Relaxed crystal structures

U2Co21B6 (Fm-3m), relaxed in r2SCAN:
{"group": "Fm-3m", "cell": {"a": 10.554}, "sites": [["U", "8c", 0.25, 0.25, 0.25], ["Co", "4a", 0, 0, 0], ["Co", "32f", 0.3829, 0.3829, 0.3829], ["Co", "48h", 0, 0.1697, 0.1697], ["B", "24e", 0.2737, 0, 0]]}

W2Ni21B6 (Fm-3m), relaxed in r2SCAN:
{"group": "Fm-3m", "cell": {"a": 10.388}, "sites": [["W", "8c", 0.25, 0.25, 0.25], ["Ni", "4a", 0, 0, 0], ["Ni", "32f", 0.3831, 0.3831, 0.3831], ["Ni", "48h", 0, 0.1706, 0.1706], ["B", "24e", 0.2673, 0, 0]]}
